Relaxed structures from a DFT study of the etch step (*O)SiF3 + H2O(g) → *OH + SiF3(OH)(g) (H2O breaking the last Si-O back bond; once the site has reacted with 1 HF) on amorphous SiO2 with 4.1 F per nm²

They can include metastable forms, forms that only their symmetry keeps from distorting, and reference structures, such as a clean host or a free molecule. Many lattices were held, and may come from another functional. Learned potentials proposed many of the starting structures, and made any amorphous part.

A slab (4 F, 8 H, 54 O and 28 Si atoms), relaxed in r2SCAN+rVV10 with the first 34 atoms held:
94
Lattice="12.0481 0 0 -0.1842 12.0409 0 0 0 25" pbc="T T F"
H 6.495 8.504 6
H 1.397 2.37 6.221
H 5.891 4.253 6.189
H 11.44 11.547 6.236
O 0.269 11.59 6.618
O 0.771 2.226 6.933
O 8.161 3.645 7.092
H 10.634 4.226 7.212
Si 6.606 3.958 7.436
Si 6.571 8.685 7.449
Si 0.771 0.764 7.654
O 7.192 10.182 7.744
H 2.94 4.14 7.884
Si 9.444 3.98 8.027
O 5.941 2.668 8.148
O 7.549 7.546 8.092
O 5.076 8.57 8.086
O 2.237 0.405 8.21
O 6.488 5.182 8.481
O 9.145 0.083 8.704
O 11.695 0.874 8.784
O 9.067 5.368 8.81
O 3.884 10.753 8.875
O 9.703 2.679 8.951
Si 7.654 6.183 8.968
Si 7.948 10.878 9
Si 3.326 0.06 9.346
Si 10.2 1.178 9.301
Si 4.285 9.267 9.312
O 8.806 9.659 9.647
O 2.968 8.441 9.835
O 6.863 11.426 10.101
O 5.329 9.28 10.562
O 2.308 11.819 10.685
Si 3.017 4.303 9.331
O 3.021 5.897 9.47
O 4.473 1.162 9.66
Si 5.358 2.515 9.66
O 4.385 3.748 9.992
O 1.809 3.598 10.153
O 7.293 6.452 10.508
Si 2.843 7.026 10.583
O 6.541 2.619 10.783
O 10.34 1.112 10.904
Si 9.173 9.47 11.226
O 1.392 6.789 11.273
O 11.732 3.293 11.54
O 10.652 10.011 11.511
O 4.12 7.042 11.597
Si 1.305 3.325 11.672
O 8.998 7.949 11.718
Si 7.105 11.499 11.71
O 9.048 3.22 11.767
Si 10.464 2.379 11.91
Si 4.981 8.393 11.928
O 7.99 0.871 12.039
Si 7.618 2.435 11.972
Si 7.661 7.059 11.953
Si 1.99 0.288 12.132
O 8.129 10.336 12.103
O 1.95 1.925 12.213
O 0.301 11.819 12.335
O 6.411 7.925 12.531
O 1.683 4.588 12.644
H 8.491 5.12 12.686
Si 1.144 6.132 12.747
O 5.85 11.417 12.736
Si 11.409 10.605 12.809
O 4.035 9.277 12.891
O 7.984 5.876 13.019
O 11.671 6.148 13.327
O 2.726 11.608 13.255
O 10.706 1.862 13.409
O 0.24 9.37 13.361
O 7.146 2.828 13.471
O 1.926 7.191 13.71
O 10.356 11.27 13.868
Si 3.361 10.288 13.967
H 8.993 6.573 14.383
Si 1.143 8.472 14.375
Si 5.889 11.434 14.383
Si 10.272 0.718 14.461
Si 7.396 1.949 14.825
O 8.748 1.063 14.859
Si 11.185 6.583 14.851
O 9.667 7.069 14.879
O 2.29 9.488 14.888
F 7.113 10.569 14.857
O 4.533 10.799 14.944
O 6.189 0.891 14.954
O 0.096 7.79 15.406
F 11.161 0.869 15.746
F 11.424 5.319 15.764
F 7.379 2.949 16.026

A slab (4 F, 8 H, 54 O and 28 Si atoms), relaxed in r2SCAN+rVV10 with the first 34 atoms held:
94
Lattice="12.0481 0 0 -0.1842 12.0409 0 0 0 25" pbc="T T F"
H 6.495 8.504 6
H 1.397 2.37 6.221
H 5.891 4.253 6.189
H 11.44 11.547 6.235
O 0.269 11.591 6.618
O 0.771 2.226 6.933
O 8.161 3.645 7.092
H 10.633 4.226 7.212
Si 6.606 3.958 7.436
Si 6.571 8.685 7.449
Si 0.771 0.764 7.654
O 7.192 10.182 7.744
H 2.94 4.14 7.884
Si 9.444 3.98 8.027
O 5.941 2.668 8.148
O 7.549 7.546 8.092
O 5.076 8.57 8.086
O 2.237 0.405 8.21
O 6.488 5.182 8.481
O 9.145 0.083 8.704
O 11.695 0.874 8.784
O 9.067 5.368 8.81
O 3.884 10.753 8.875
O 9.703 2.679 8.951
Si 7.654 6.183 8.968
Si 7.948 10.878 9.001
Si 3.326 0.06 9.347
Si 10.2 1.178 9.301
Si 4.285 9.267 9.312
O 8.806 9.659 9.647
O 2.968 8.441 9.835
O 6.863 11.426 10.101
O 5.329 9.28 10.562
O 2.308 11.819 10.685
Si 3.017 4.298 9.33
O 2.999 5.892 9.476
O 4.47 1.166 9.663
Si 5.363 2.518 9.664
O 4.388 3.753 9.99
O 1.815 3.581 10.153
O 7.276 6.482 10.499
Si 2.844 7.027 10.583
O 6.538 2.627 10.791
O 10.356 1.087 10.902
Si 9.173 9.463 11.225
O 1.395 6.801 11.29
O 11.741 3.275 11.544
O 10.662 9.993 11.505
O 4.119 7.04 11.597
O 9.065 3.187 11.741
Si 1.308 3.31 11.669
O 8.996 7.952 11.741
Si 7.113 11.505 11.708
Si 10.465 2.363 11.902
Si 4.985 8.393 11.922
O 7.971 0.88 12.048
Si 7.629 2.46 11.975
Si 7.66 7.043 11.961
Si 1.999 0.283 12.134
O 8.152 10.354 12.103
O 1.956 1.916 12.224
O 0.316 11.798 12.347
O 6.414 7.953 12.524
O 1.692 4.577 12.641
Si 1.161 6.118 12.748
O 5.861 11.385 12.74
Si 11.414 10.588 12.8
O 7.944 5.812 12.945
O 4.019 9.266 12.885
O 2.739 11.609 13.261
O 10.722 1.837 13.402
O 11.687 6.118 13.354
O 0.233 9.343 13.363
O 7.153 2.82 13.485
H 8.494 6.004 13.721
O 1.926 7.17 13.736
O 10.368 11.242 13.875
Si 3.369 10.283 13.962
Si 1.154 8.47 14.374
Si 5.903 11.409 14.381
Si 10.283 0.7 14.451
Si 7.41 1.927 14.817
O 9.676 6.875 14.848
O 8.762 1.038 14.861
Si 11.261 6.532 14.874
O 2.291 9.489 14.89
F 7.118 10.532 14.872
O 4.545 10.775 14.946
O 6.208 0.861 14.96
O 0.1 7.791 15.42
H 9.298 7.379 15.574
F 11.172 0.848 15.741
F 11.516 5.307 15.829
F 7.394 2.908 16.04
